Relaxed surfaces of ZrO2 (P21/c)

Miller indices refer to the conventional cell with roughly a = 5.1 Å, b = 5.2 Å, c = 5.3 Å, beta = 99.2°. A slab's termination, or an adsorbate's site, needn't be the most stable one. Unless it was free, the lattice is the bulk crystal's, which may come from another functional.

A (11-1) slab with F added as an adsorbate (1 F, 24 O and 12 Zr atoms, net moment 1 μB), relaxed in RPBE with the first 23 atoms held:
37
Lattice="6.8737 0 0 3.2799 6.6593 0 0 0 23.9337" pbc="T T F"
O 5.096 5.936 6.247
O 4.843 0.154 6.717
O 3.31 3.521 6.785
O 7.053 1.3 7.244
Zr 3.343 5.824 7.174
O 6.435 3.729 7.323
Zr 5.016 2.106 7.435
Zr 1.527 2.848 7.705
Zr 6.494 5.807 7.676
O 3.011 1.378 8.248
O 8.539 4.843 8.429
O 4.554 5.627 8.763
O 5.246 1.907 9.441
O 8.115 2.578 9.823
O 6.765 6.07 10.03
Zr 3.264 1.649 10.353
O 3.448 3.702 10.581
Zr 8.315 4.694 10.596
Zr 4.804 5.272 10.838
O 9.671 6.264 10.853
Zr 6.576 1.658 11.081
O 6.354 3.896 11.404
O 1.725 0.728 11.61
O 4.612 1.44 11.977
O 8.556 4.227 12.636
O 4.556 5.109 13.03
O 6.826 1.912 13.254
Zr 6.526 4.134 13.636
O 6.735 6.179 13.903
Zr 1.402 0.438 13.954
Zr 4.799 1.161 13.964
O 2.74 2.044 14.165
Zr 2.957 4.139 14.177
O 9.514 6.326 14.451
O 4.97 3.167 14.669
O 7.994 4.078 15.223
F 1.595 0.087 15.871

A (11-1) slab with F added as an adsorbate (1 F, 24 O and 12 Zr atoms, net moment 1 μB), relaxed in RPBE with the first 23 atoms held:
37
Lattice="6.8737 0 0 3.2799 6.6593 0 0 0 23.9337" pbc="T T F"
O 5.096 5.936 6.247
O 4.843 0.154 6.717
O 3.31 3.521 6.785
O 7.053 1.3 7.244
Zr 3.343 5.824 7.174
O 6.435 3.729 7.323
Zr 5.016 2.106 7.435
Zr 1.527 2.848 7.705
Zr 6.494 5.807 7.676
O 3.011 1.378 8.248
O 8.539 4.843 8.429
O 4.554 5.627 8.763
O 5.246 1.907 9.441
O 8.115 2.578 9.823
O 6.765 6.07 10.03
Zr 3.264 1.649 10.353
O 3.448 3.702 10.581
Zr 8.315 4.694 10.596
Zr 4.804 5.272 10.838
O 9.671 6.264 10.853
Zr 6.576 1.658 11.081
O 6.354 3.896 11.404
O 1.725 0.728 11.61
O 4.604 1.45 11.988
O 8.59 4.315 12.649
O 4.624 5.123 12.946
O 6.846 1.928 13.266
Zr 6.574 4.159 13.611
Zr 1.479 0.486 13.714
O 6.734 6.197 14.03
Zr 3.034 4.178 14.183
Zr 4.892 1.169 14.276
O 2.707 2.059 14.255
O 4.981 3.27 14.618
O 9.908 6.326 14.596
O 8.051 4.037 15.202
F 4.708 0.995 16.189

A (11-1) slab (24 O and 12 Zr atoms), relaxed in RPBE with the first 23 atoms held:
36
Lattice="6.8737 0 0 3.2799 6.6593 0 0 0 23.9337" pbc="T T F"
O 5.096 5.936 6.247
O 4.843 0.154 6.717
O 3.31 3.521 6.785
O 7.053 1.3 7.244
Zr 3.343 5.824 7.174
O 6.435 3.729 7.323
Zr 5.016 2.106 7.435
Zr 1.527 2.848 7.705
Zr 6.494 5.807 7.676
O 3.011 1.378 8.248
O 8.539 4.843 8.429
O 4.554 5.627 8.763
O 5.246 1.907 9.441
O 8.115 2.578 9.823
O 6.765 6.07 10.03
Zr 3.264 1.649 10.353
O 3.448 3.702 10.581
Zr 8.315 4.694 10.596
Zr 4.804 5.272 10.838
O 9.671 6.264 10.853
Zr 6.576 1.658 11.081
O 6.354 3.896 11.404
O 1.725 0.728 11.61
O 4.593 1.4 11.993
O 8.565 4.337 12.671
O 4.579 5.123 13.006
O 6.827 1.927 13.187
Zr 1.437 0.457 13.729
Zr 6.627 4.158 13.759
Zr 4.821 1.201 13.998
O 6.683 6.237 14.111
O 2.784 2.007 14.192
Zr 2.904 4.142 14.26
O 9.809 6.443 14.65
O 4.996 3.152 14.717
O 8.024 4.031 15.188
